Relaxed structures from a DFT study of interstitial H in amorphous In-Ga-Zn oxide (In:Ga:Zn = 4:1:1)

They can include metastable forms and reference structures, such as a clean host or a free molecule. Learned potentials proposed many of the starting structures, and made any amorphous part.

A periodic cell (Ga12HIn48O102Zn12, charge -1), relaxed in r2SCAN:
175
Lattice="13.1759 0 0 0 13.1759 0 0 0 13.1759" pbc="T T T"
O 1.588 6.609 0.147
In 7.935 10.388 0.065
In 10.7 12.518 0.193
O 2.621 1.464 0.362
O 3.921 11.199 0.445
O 9.132 5.815 0.629
In 7.588 7.212 0.611
O 6.25 8.866 0.556
O 1.01 9.283 0.604
O 11.786 1.157 0.745
H 3.553 8.645 0.681
O 11.936 10.922 0.663
O 5.074 0.736 0.759
O 12.05 4.773 0.899
O 1.239 12.464 0.915
O 12.141 7.316 1.019
In 10.995 9.049 1.01
O 7.968 1.26 1.136
O 8.958 8.888 1.078
O 6.513 11.487 1.163
O 0.909 3.044 1.26
Ga 0.446 10.913 1.438
O 9.204 11.792 1.407
O 4.313 3.412 1.496
O 3.861 6.441 1.638
In 3.229 12.884 1.603
Ga 2.599 2.692 1.949
In 2.189 7.79 1.93
In 6.021 2.201 1.95
In 5.031 10.016 1.992
In 12.178 2.954 2.145
Zn 7.454 12.771 2.239
Ga 12.365 6.011 2.392
Zn 9.012 2.158 2.494
In 8.895 5.167 2.603
O 7.301 6.561 2.67
O 7.453 3.492 2.795
O 10.254 3.541 2.794
In 4.316 5.098 3.041
O 3.345 9.119 3.02
O 3.043 1.252 3.116
O 0.773 6.803 3.063
O 11.118 9.486 3.08
O 0.872 10.73 3.218
O 4.101 11.72 3.194
O 10.703 6.304 3.328
In 9.566 10.873 3.274
O 2.528 3.935 3.428
O 6.298 0.825 3.581
O 9.318 0.731 3.695
O 12.349 1.624 3.71
O 12.701 4.524 3.674
O 5.908 9.059 3.764
O 7.772 11.595 3.941
Ga 7.181 7.743 4.037
Zn 2.605 10.648 4.219
O 11.139 11.918 4.197
O 8.591 8.963 4.343
Ga 11.012 0.544 4.392
In 1.388 5.431 4.492
In 10.424 8.008 4.452
O 5.203 4.132 4.597
Zn 10.82 4.556 4.574
In 12.591 10.481 4.637
Zn 4.109 8.343 4.727
In 4.616 13.07 4.715
O 3.561 6.334 4.779
In 2.632 2.344 4.9
In 7.154 3.553 4.888
O 8.847 4.889 4.856
In 7.854 0.254 5.147
O 12.226 8.525 5.345
In 6.834 10.339 5.322
In 12.814 2.586 5.579
O 1.124 1.137 5.707
O 6.86 7.021 5.734
O 2.591 9.25 5.675
O 3.086 11.949 5.841
O 4.287 1.641 5.887
O 1.424 3.777 5.881
O 11.096 1.472 6.003
O 6.181 12.327 5.998
O 7.806 2.069 6.116
O 11.755 4.324 6.289
O 5.215 9.504 6.327
In 4.763 5.261 6.366
O 0.966 6.318 6.391
O 10.04 7.202 6.495
O 13.133 11.297 6.453
O 9.145 12.66 6.603
In 8.368 5.77 6.737
O 6.671 4.458 6.923
In 12.248 7.163 6.856
In 1.432 12.756 6.958
In 2.138 7.887 7.09
Zn 3.754 10.54 7.146
O 7.875 9.689 7.198
O 10.399 10.02 7.287
O 4.418 6.973 7.505
In 6.24 8.143 7.531
Zn 1.615 4.71 7.56
Ga 4.061 2.003 7.688
Ga 9.349 8.533 7.666
In 10.426 0.785 7.786
O 3.727 3.871 7.765
Zn 12.239 10.221 7.753
Ga 9.021 11.27 7.771
Zn 6.024 12.711 7.879
In 7.482 2.809 8.035
O 9.307 4.354 8.022
Ga 11.164 4.428 8.009
O 0.166 8.485 8.189
O 2.742 0.983 8.414
O 5.776 1.466 8.367
O 7.995 7.113 8.415
O 12.451 0.878 8.52
O 11.93 6.028 8.536
O 2.912 9.189 8.556
O 4.567 11.673 8.711
O 1.246 11.856 8.832
O 2.116 6.325 8.953
O 7.556 11.85 8.962
O 10.287 12.139 9.03
O 8.983 1.601 9.105
O 1.238 3.848 9.264
O 11.389 3.31 9.441
In 3.865 7.528 9.524
O 9.895 8.452 9.475
O 5.733 8.725 9.519
Zn 6.012 10.703 9.638
In 1.249 9.879 9.669
In 0.235 6.729 9.807
In 0.065 2.313 9.866
In 3.154 4.275 9.936
O 12.336 10.51 9.889
In 2.92 12.678 9.94
O 7.353 3.666 9.999
In 12.488 12.564 9.963
In 9.435 3.659 10.188
Ga 8.781 7.135 10.177
Zn 5.792 1.368 10.305
O 4.545 5.732 10.426
In 8.889 12.904 10.406
O 4.679 2.99 10.69
In 10.643 9.791 10.829
O 9.664 5.678 10.872
O 0.847 0.518 10.96
O 0.93 8.3 11.05
O 2.4 10.946 11.057
O 4.4 0.304 11.232
In 6.129 4.606 11.32
O 10.927 0.223 11.435
O 7.262 0.585 11.478
O 7.96 7.936 11.608
O 3.845 8.089 11.581
O 6.357 10.663 11.576
O 12.738 6.001 11.666
In 5.931 8.474 11.655
O 9.397 11.159 11.819
O 12.933 2.832 11.916
O 9.403 2.768 12.104
O 2.729 4.338 12.127
O 11.33 8.368 12.15
Zn 11.16 2.086 12.26
Ga 7.826 1.973 12.616
In 4.232 2.302 12.602
O 5.956 6.231 12.632
In 2.795 9.722 12.588
In 5.487 12.294 12.61
In 10.834 6.06 12.653
In 3.716 6.206 12.73
Ga 0.158 7.749 12.678
O 6.371 3.078 12.846
In 0.71 4.568 12.866
In 0.644 1.068 13.026

A periodic cell (Ga12HIn48O102Zn12, charge -1), relaxed in HSE06:
175
Lattice="13.1759 0 0 0 13.1759 0 0 0 13.1759" pbc="T T T"
In 7.932 10.375 0.047
O 1.565 6.641 0.157
In 10.71 12.52 0.211
O 2.623 1.471 0.351
O 6.24 8.844 0.546
O 3.911 11.184 0.452
O 9.142 5.824 0.626
In 7.579 7.196 0.59
O 1.024 9.306 0.593
H 3.564 8.614 0.652
O 11.935 10.931 0.686
O 5.075 0.707 0.767
O 11.79 1.16 0.763
O 12.064 4.803 0.905
O 1.238 12.481 0.927
O 12.129 7.345 1.024
O 8.957 8.873 1.011
In 10.981 9.066 1.013
O 7.958 1.267 1.141
O 6.517 11.461 1.148
O 0.911 3.051 1.255
Ga 0.454 10.922 1.436
O 9.211 11.79 1.403
O 4.321 3.381 1.52
In 3.221 12.878 1.606
O 3.821 6.405 1.655
Ga 2.597 2.682 1.945
In 2.181 7.787 1.929
In 6.032 2.193 1.955
In 5.033 10.001 1.984
In 12.197 2.988 2.166
Zn 7.434 12.759 2.231
Ga 12.362 6.044 2.395
Zn 9.011 2.16 2.509
In 8.912 5.175 2.596
O 7.34 6.578 2.659
O 7.461 3.49 2.801
O 10.258 3.553 2.774
O 3.355 9.105 2.999
O 2.992 1.236 3.107
In 4.285 5.075 3.057
O 0.781 6.81 3.07
O 11.085 9.505 3.077
O 0.868 10.723 3.218
O 4.1 11.722 3.186
O 10.7 6.329 3.335
In 9.585 10.922 3.28
O 2.517 3.912 3.439
O 6.293 0.805 3.566
O 9.328 0.741 3.716
O 12.338 1.677 3.745
O 12.696 4.562 3.665
O 5.915 9.059 3.756
O 7.789 11.601 3.949
Ga 7.193 7.75 4.028
Zn 2.613 10.628 4.206
O 11.163 11.938 4.193
O 8.589 8.975 4.344
Ga 11.021 0.561 4.403
In 1.377 5.423 4.492
In 10.415 8.028 4.451
O 5.235 4.169 4.598
Zn 10.834 4.567 4.573
In 12.595 10.497 4.636
Zn 4.118 8.314 4.708
In 4.624 13.053 4.712
O 3.548 6.306 4.785
In 2.588 2.312 4.891
In 7.172 3.583 4.887
O 8.857 4.901 4.856
In 7.852 0.263 5.148
O 12.205 8.559 5.34
In 6.859 10.333 5.318
In 12.804 2.56 5.643
O 1.113 1.124 5.749
O 6.892 7.037 5.729
O 2.626 9.225 5.674
O 3.102 11.928 5.832
O 4.256 1.628 5.853
O 1.403 3.768 5.874
O 11.11 1.426 6.035
O 6.186 12.324 5.983
O 7.773 2.079 6.104
O 11.732 4.276 6.303
O 5.256 9.494 6.319
In 4.761 5.24 6.377
O 0.955 6.331 6.378
O 13.161 11.294 6.444
O 10.055 7.222 6.5
O 9.119 12.667 6.617
In 8.378 5.786 6.731
O 6.685 4.474 6.92
In 12.259 7.209 6.853
In 1.475 12.726 6.955
In 2.141 7.876 7.085
Zn 3.78 10.504 7.124
O 7.887 9.696 7.2
O 10.401 10.031 7.322
O 4.425 6.965 7.484
In 6.248 8.132 7.523
Zn 1.606 4.699 7.56
Ga 4.074 1.991 7.661
O 3.733 3.85 7.749
Ga 9.351 8.541 7.677
In 10.405 0.779 7.807
Zn 12.244 10.253 7.756
Ga 9.018 11.275 7.781
Zn 6.045 12.706 7.872
In 7.487 2.825 8.029
O 9.302 4.385 8.03
Ga 11.155 4.458 8.02
O 0.17 8.507 8.184
O 2.801 0.918 8.384
O 5.786 1.47 8.357
O 8.008 7.126 8.404
O 11.964 6.045 8.51
O 12.398 0.91 8.585
O 2.906 9.16 8.552
O 4.599 11.64 8.692
O 1.261 11.864 8.841
O 2.097 6.313 8.948
O 7.56 11.847 8.974
O 10.273 12.153 9.04
O 8.976 1.62 9.096
O 1.271 3.781 9.246
O 11.375 3.368 9.469
In 3.873 7.498 9.503
O 9.875 8.469 9.496
O 5.732 8.701 9.51
Zn 6.041 10.675 9.634
In 1.258 9.887 9.664
In 0.234 6.754 9.807
In 0.02 2.343 9.907
In 3.148 4.266 9.943
O 12.343 10.542 9.898
In 2.994 12.624 9.893
O 7.341 3.675 9.999
In 12.49 12.585 9.987
In 9.418 3.677 10.196
Ga 8.775 7.133 10.174
Zn 5.802 1.373 10.3
O 4.571 5.699 10.346
In 8.892 12.9 10.419
O 4.646 2.97 10.722
In 10.661 9.799 10.826
O 9.675 5.693 10.874
O 0.782 0.545 10.995
O 0.912 8.322 11.039
O 2.447 10.924 11.036
O 4.426 0.269 11.222
In 6.095 4.59 11.315
O 10.89 0.215 11.47
O 7.28 0.592 11.47
O 7.907 7.88 11.596
O 3.838 8.054 11.559
O 6.344 10.641 11.583
O 12.733 6.028 11.663
In 5.909 8.458 11.651
O 9.389 11.134 11.807
O 12.911 2.863 11.942
O 9.39 2.776 12.1
O 2.697 4.417 12.103
O 11.348 8.399 12.157
Zn 11.143 2.086 12.289
Ga 7.827 1.97 12.617
In 4.263 2.242 12.614
O 5.915 6.196 12.634
In 2.8 9.706 12.578
In 5.468 12.259 12.616
In 10.839 6.075 12.655
Ga 0.145 7.776 12.676
O 6.359 3.056 12.837
In 3.698 6.218 12.753
In 0.7 4.596 12.868
In 0.638 1.089 13.042

A periodic cell (Ga12HIn48O102Zn12, charge -1), relaxed in r2SCAN:
175
Lattice="13.1759 0 0 0 13.1759 0 0 0 13.1759" pbc="T T T"
In 8.003 10.368 0.003
O 3.937 11.176 0.344
O 2.623 1.478 0.393
O 6.19 8.846 0.549
O 1.113 9.335 0.461
In 7.522 7.196 0.607
O 11.847 1.145 0.731
O 9.113 5.845 0.677
O 5.067 0.711 0.789
O 1.291 12.421 0.841
O 12.028 4.858 0.95
O 8.903 8.848 1.091
O 6.559 11.472 1.129
O 7.969 1.272 1.168
O 12.298 7.469 1.196
In 10.928 9.008 1.22
O 0.915 3.099 1.261
O 9.255 11.89 1.269
Ga 0.461 10.896 1.383
O 11.808 10.947 1.36
O 4.337 3.4 1.519
O 3.757 6.433 1.549
In 3.248 12.875 1.581
In 2.018 7.639 1.755
In 5.144 10.072 1.933
In 6.053 2.181 1.95
Ga 2.599 2.705 1.965
In 12.195 2.993 2.15
Zn 7.508 12.722 2.201
O 3.278 9.148 2.357
Zn 9.08 2.073 2.537
Ga 12.337 6.059 2.477
In 8.864 5.153 2.623
O 7.135 6.433 2.649
H 2.613 9.831 2.557
O 7.515 3.417 2.823
O 10.26 3.526 2.826
In 4.367 5.123 2.974
O 3.033 1.231 3.12
O 0.792 6.798 3.128
O 1.037 10.653 3.159
In 9.961 11.419 3.163
O 4.077 11.68 3.228
O 10.942 9.556 3.343
O 2.563 3.937 3.445
O 10.652 6.379 3.368
O 6.384 0.736 3.557
O 9.566 0.596 3.693
O 12.7 4.567 3.736
O 5.769 8.98 3.738
O 12.455 1.74 3.77
O 7.99 11.522 3.929
Ga 6.999 7.571 4.057
Zn 2.568 10.945 4.44
O 11.513 12.021 4.42
In 1.517 5.484 4.531
O 8.35 8.704 4.545
In 12.693 10.289 4.544
Ga 11.222 0.636 4.559
O 5.238 4.147 4.554
Zn 10.793 4.603 4.555
In 10.294 8.056 4.614
O 3.666 6.352 4.703
In 4.723 13.067 4.727
In 2.631 2.312 4.907
In 7.16 3.533 4.896
O 8.827 4.918 4.879
Zn 4.218 8.293 4.861
In 7.97 0.176 5.127
O 2.527 9.131 5.085
In 6.951 10.239 5.284
O 12.289 8.348 5.365
In 12.885 2.759 5.593
O 1.095 1.134 5.766
O 6.646 6.864 5.768
O 4.329 1.647 5.857
O 1.494 3.82 5.911
O 7.833 2.003 6.05
O 3.168 11.986 5.989
O 6.271 12.256 5.979
O 11.188 1.635 6.131
O 11.755 4.524 6.3
In 4.865 5.334 6.327
O 5.197 9.5 6.322
O 1.125 6.419 6.411
O 0.412 10.796 6.418
O 10.014 7.168 6.585
O 9.28 12.708 6.615
In 1.535 8.532 6.704
In 8.328 5.771 6.786
In 12.216 6.809 6.779
O 6.71 4.375 6.925
O 10.338 10.002 7.099
In 1.423 12.791 7.074
O 7.846 9.685 7.289
Zn 3.919 10.634 7.331
Zn 1.778 4.845 7.578
In 6.237 8.159 7.606
Zn 12.162 10.09 7.583
Ga 4.108 2.099 7.653
O 3.777 3.947 7.744
O 4.59 6.88 7.659
Ga 9.364 8.546 7.754
Ga 9.067 11.3 7.767
In 10.539 0.798 7.908
Zn 6.088 12.755 7.857
In 7.533 2.744 7.992
O 9.273 4.308 8.043
Ga 11.121 4.328 8.022
O 0.002 8.305 8.12
O 2.763 9.194 8.335
O 2.768 1.08 8.353
O 5.782 1.484 8.36
O 8.011 7.146 8.464
O 12.6 0.64 8.551
O 11.837 5.908 8.609
O 4.64 11.755 8.796
O 1.55 11.827 8.922
O 7.573 11.896 8.93
O 10.283 12.107 9.048
O 8.957 1.573 9.101
O 1.25 3.751 9.155
O 2.092 6.202 9.203
O 11.338 3.054 9.309
In 3.722 7.557 9.442
O 12.395 10.484 9.448
O 5.575 8.814 9.541
O 9.921 8.558 9.562
In 1.228 9.886 9.675
Zn 6.117 10.739 9.655
In 0.109 2.237 9.83
In 0.146 6.69 9.777
In 2.998 12.907 9.924
O 7.301 3.549 10.032
In 3.095 4.316 9.974
In 9.404 3.612 10.199
Ga 8.803 7.22 10.236
In 12.469 12.483 10.178
Zn 5.888 1.528 10.321
In 8.882 12.876 10.434
O 4.48 5.823 10.534
O 4.651 3.051 10.694
O 9.594 5.671 10.87
In 10.951 9.876 10.892
O 0.997 0.549 10.958
O 0.654 8.326 10.952
O 4.437 0.389 11.25
In 6.126 4.631 11.312
O 10.734 0.439 11.368
O 7.256 0.604 11.513
O 7.848 7.935 11.62
O 6.388 10.689 11.587
O 12.636 5.979 11.671
O 3.717 8.23 11.705
In 5.821 8.521 11.658
O 9.381 11.119 11.747
O 12.91 2.833 11.872
O 12.246 11.329 11.906
O 9.382 2.914 12.188
O 2.688 4.291 12.154
In 2.609 10.146 12.195
Zn 11.121 2.121 12.318
O 11.271 8.337 12.297
Ga 7.855 1.994 12.645
In 4.218 2.347 12.616
In 10.765 6.035 12.646
In 3.687 6.21 12.628
Ga 0.045 7.807 12.645
In 5.56 12.348 12.585
O 5.931 6.189 12.678
O 6.355 3.058 12.848
In 0.654 4.571 12.834
In 0.654 1.082 13.016
In 10.881 12.355 13.147
O 1.52 6.622 13.162

A periodic cell (Ga12HIn48O102Zn12, charge -1), relaxed in HSE06:
175
Lattice="13.1759 0 0 0 13.1759 0 0 0 13.1759" pbc="T T T"
In 7.985 10.365 0.079
In 10.752 12.469 0.11
O 3.917 11.143 0.333
O 2.624 1.477 0.364
O 1.198 9.398 0.527
In 7.488 7.164 0.625
O 6.156 8.824 0.599
O 9.025 5.787 0.736
O 5.065 0.678 0.807
O 11.883 1.146 0.751
O 11.973 4.719 0.938
O 1.301 12.431 0.866
O 12.182 7.377 1.05
O 8.914 8.801 1.01
In 10.951 9.024 1.072
O 6.527 11.469 1.144
O 8.03 1.262 1.221
O 11.845 10.966 1.229
O 0.924 3.089 1.266
Ga 0.479 10.904 1.427
O 9.2 11.817 1.362
O 4.369 3.382 1.457
O 3.609 6.405 1.529
In 1.873 7.651 1.624
In 3.249 12.858 1.584
In 6.143 2.201 1.846
Ga 2.626 2.681 1.915
In 5.089 10.086 1.93
In 12.217 2.955 2.209
Zn 7.479 12.728 2.238
Ga 12.26 6.057 2.396
O 3.243 9.029 2.504
Zn 9.071 2.09 2.63
In 8.825 5.154 2.683
O 7.127 6.476 2.695
H 2.561 9.702 2.697
O 7.498 3.428 2.863
O 10.26 3.535 2.853
In 4.313 5.11 2.923
O 3.027 1.221 3.087
O 0.719 6.811 3.056
O 10.926 9.479 3.211
O 1.065 10.617 3.203
In 9.841 11.232 3.213
O 4.053 11.668 3.225
O 2.57 3.915 3.395
O 10.621 6.339 3.364
O 6.38 0.761 3.531
O 12.695 4.584 3.646
O 5.726 9.004 3.744
O 9.51 0.616 3.772
O 12.402 1.707 3.82
O 7.941 11.528 3.983
Ga 6.969 7.626 4.08
O 11.424 11.949 4.288
In 1.401 5.42 4.426
Zn 3.981 8.264 4.363
O 5.249 4.264 4.538
O 8.346 8.74 4.542
Zn 2.552 10.93 4.529
Ga 11.185 0.545 4.561
Zn 10.813 4.586 4.564
O 3.565 6.347 4.622
In 10.274 8.023 4.552
In 12.688 10.324 4.552
In 4.75 13.091 4.681
In 2.632 2.312 4.85
In 7.13 3.565 4.916
O 8.8 4.936 4.904
In 7.967 0.206 5.173
O 12.202 8.433 5.265
In 6.962 10.281 5.341
O 2.67 9.194 5.38
O 1.165 1.131 5.745
In 12.869 2.61 5.68
O 4.341 1.693 5.799
O 1.465 3.771 5.84
O 6.636 6.907 5.8
O 3.242 12.031 5.982
O 6.266 12.345 5.979
O 7.804 2.044 6.068
O 11.26 1.387 6.2
O 11.744 4.304 6.254
In 4.889 5.436 6.263
O 1.133 6.323 6.35
O 0.256 11.233 6.297
O 5.356 9.65 6.467
O 10.069 7.201 6.59
O 9.227 12.676 6.687
In 8.344 5.817 6.785
In 12.397 7.17 6.832
O 6.683 4.431 6.94
In 2.29 7.968 6.95
In 1.518 12.782 7.008
O 10.468 10.035 7.228
O 7.961 9.706 7.285
Zn 3.942 10.649 7.318
Zn 1.808 4.736 7.494
O 4.379 7.035 7.492
Zn 12.346 10.231 7.531
Ga 4.138 2.106 7.593
In 6.257 8.193 7.594
O 3.76 3.947 7.76
Ga 9.444 8.567 7.765
Ga 9.07 11.255 7.823
O 0.392 8.578 7.85
Zn 6.093 12.778 7.861
In 10.505 0.697 7.969
In 7.539 2.789 7.992
O 9.292 4.358 8.007
Ga 11.141 4.447 7.958
O 2.781 1.115 8.305
O 5.784 1.526 8.358
O 8 7.174 8.439
O 11.992 6.009 8.461
O 2.994 9.205 8.523
O 12.515 0.761 8.71
O 4.636 11.799 8.81
O 1.584 11.801 8.911
O 7.524 11.881 8.944
O 2.234 6.252 9.021
O 9.001 1.619 9.114
O 10.202 12.066 9.189
O 1.162 3.978 9.282
O 11.396 3.302 9.366
O 12.486 10.466 9.489
In 3.865 7.539 9.569
O 9.832 8.657 9.612
O 5.675 8.764 9.564
In 1.225 9.607 9.6
Zn 6.077 10.726 9.649
In 0.081 2.341 9.869
In 3.201 4.345 9.929
In 0.31 6.143 9.857
In 3.064 12.942 9.857
O 7.315 3.539 10.033
In 12.985 12.427 10.036
In 9.417 3.636 10.127
Ga 8.766 7.277 10.243
Zn 5.917 1.57 10.325
O 4.605 5.799 10.518
In 8.74 12.802 10.501
O 4.676 3.07 10.778
O 9.536 5.699 10.78
O 0.667 7.97 10.791
In 10.888 10.151 10.8
O 1.195 0.657 10.912
O 4.412 0.381 11.263
In 6.215 4.558 11.438
O 7.12 0.555 11.509
O 7.726 7.8 11.645
O 6.364 10.683 11.596
O 12.445 5.793 11.675
O 3.756 8.177 11.738
In 5.818 8.597 11.711
O 11.992 11.964 11.728
O 9.298 11.127 11.808
O 12.891 2.749 11.897
O 2.604 4.389 12.027
O 9.704 0.774 12.063
O 9.568 3.334 12.239
O 11.493 8.765 12.209
In 2.549 10.122 12.188
Zn 11.094 2.156 12.422
Ga 12.982 7.604 12.436
Ga 8.127 1.817 12.622
In 4.285 2.214 12.613
In 10.524 5.333 12.621
In 3.693 6.159 12.636
In 5.557 12.344 12.578
O 6.549 2.909 12.831
O 5.88 6.006 12.848
In 0.64 4.533 12.879
In 0.664 1.019 12.988
O 1.39 6.59 13.083

A periodic cell (Ga12In48O102Zn12), relaxed in r2SCAN:
174
Lattice="13.1759 0 0 0 13.1759 0 0 0 13.1759" pbc="T T T"
In 7.929 10.34 0.074
In 10.613 12.519 0.084
O 1.805 7.426 0.248
O 0.682 9.818 0.15
O 2.629 1.515 0.322
O 6.225 8.817 0.525
In 7.535 7.147 0.619
O 9.181 5.88 0.701
O 5.08 0.634 0.804
O 11.766 1.231 0.785
O 12.051 4.839 0.975
O 12.167 7.444 1.138
O 8.921 8.812 1.061
O 6.402 11.431 1.107
O 1.148 12.643 1.076
O 7.997 1.222 1.197
In 10.928 9.115 1.174
O 0.903 3.03 1.292
Ga 0.296 11.096 1.432
O 11.627 11.131 1.396
O 9.069 11.817 1.377
O 4.364 3.348 1.531
In 3.228 12.818 1.464
O 3.791 6.403 1.754
O 3.292 9.398 1.76
In 6.137 2.17 1.885
Ga 2.629 2.628 1.94
In 5.244 9.955 2.046
Zn 7.389 12.677 2.199
In 12.218 2.95 2.254
In 2.292 7.752 2.367
Ga 12.331 6.078 2.474
Zn 9.1 2.022 2.559
In 8.92 5.115 2.615
O 7.205 6.395 2.667
O 7.554 3.399 2.838
O 10.276 3.481 2.858
In 4.39 4.981 3.047
O 3.023 1.127 3.08
O 0.904 10.603 3.13
O 4.13 11.629 3.103
O 0.771 6.747 3.186
In 9.91 11.394 3.222
O 10.962 9.545 3.343
O 10.677 6.348 3.412
O 6.387 0.704 3.546
O 2.551 3.816 3.469
O 9.546 0.551 3.747
O 12.686 4.562 3.734
O 5.767 8.867 3.784
O 12.411 1.744 3.926
O 7.935 11.472 3.976
Ga 7.071 7.512 4.076
Zn 2.644 10.716 4.068
In 1.44 5.304 4.535
O 11.44 11.988 4.534
O 5.282 4.04 4.61
Zn 10.836 4.546 4.598
In 10.342 8.036 4.613
O 8.389 8.682 4.568
In 12.653 10.316 4.571
In 4.705 13.005 4.634
Ga 11.168 0.608 4.654
O 2.542 8.843 4.664
O 3.661 6.218 4.775
In 2.514 2.141 4.863
In 7.225 3.488 4.908
O 8.883 4.87 4.915
Zn 4.315 8.095 5.056
In 7.923 0.131 5.157
In 6.962 10.189 5.323
O 12.378 8.35 5.41
O 1.039 0.94 5.791
O 4.237 1.531 5.816
In 12.855 2.592 5.836
O 6.699 6.823 5.78
O 3.18 11.736 5.798
O 1.455 3.669 5.963
O 6.2 12.21 5.983
O 7.822 1.952 6.094
O 11.117 1.552 6.26
O 5.222 9.388 6.324
O 11.763 4.457 6.386
In 4.878 5.21 6.366
O 1.122 6.339 6.374
In 1.49 8.48 6.421
O 0.493 10.675 6.465
O 10.082 7.151 6.591
O 9.219 12.663 6.679
In 8.374 5.737 6.794
In 12.243 6.736 6.798
O 6.756 4.347 6.947
In 1.619 12.581 6.986
O 10.331 10.003 7.075
O 7.851 9.655 7.308
Zn 3.986 10.575 7.261
Ga 4.068 2.066 7.589
Zn 1.812 4.772 7.589
O 4.642 6.816 7.631
In 6.303 8.072 7.623
Zn 12.128 10.014 7.57
O 3.752 3.899 7.745
Ga 9.398 8.53 7.753
Ga 8.993 11.251 7.814
Zn 6.019 12.787 7.843
In 10.448 0.7 8.023
In 7.551 2.731 8.031
O 9.279 4.33 8.13
Ga 11.124 4.341 8.123
O 0.061 8.277 8.076
O 2.782 9.113 8.093
O 2.74 0.954 8.212
O 5.727 1.51 8.354
O 8.092 7.128 8.464
O 12.49 0.681 8.679
O 11.925 5.905 8.671
O 4.554 11.735 8.755
O 7.46 11.883 8.903
O 1.586 11.733 9.061
O 8.907 1.548 9.175
O 1.276 3.732 9.222
O 2.112 6.194 9.156
O 10.152 11.997 9.185
In 1.184 9.675 9.349
O 11.296 3.109 9.447
In 3.755 7.521 9.383
O 5.563 8.796 9.483
O 12.413 10.459 9.455
O 9.904 8.659 9.57
Zn 6.033 10.724 9.614
In 0.047 2.282 9.886
In 0.218 6.699 9.859
In 3.028 12.998 9.911
O 7.248 3.574 10.068
In 3.061 4.413 10.096
In 12.872 12.41 10.094
Ga 8.892 7.246 10.242
Zn 5.907 1.673 10.312
In 9.359 3.727 10.3
In 8.679 12.803 10.486
O 4.501 5.889 10.597
O 4.572 3.141 10.811
O 9.805 5.783 10.877
O 0.944 8.391 10.926
In 10.856 10.113 10.862
O 1.12 0.63 10.962
O 4.452 0.471 11.176
In 6.098 4.617 11.448
O 7.075 0.578 11.506
O 6.375 10.656 11.537
O 7.809 7.78 11.6
O 3.795 8.307 11.637
In 5.876 8.523 11.601
O 12.826 6.167 11.831
O 9.255 11.112 11.823
O 11.952 11.827 11.802
O 12.807 2.796 11.918
O 9.714 0.756 12.001
O 2.496 4.655 12.202
O 11.386 8.567 12.237
O 9.309 3.258 12.325
Zn 10.96 2.293 12.501
In 5.515 12.329 12.482
Ga 8.063 1.835 12.606
In 4.347 2.198 12.646
In 10.858 6.189 12.727
Ga 0.117 8.047 12.698
O 5.865 6.131 12.837
In 3.659 6.362 12.793
O 6.441 2.932 12.852
In 0.556 4.495 12.879
In 2.704 9.571 12.917
O 3.633 11.44 12.996
In 0.602 1.113 13.054
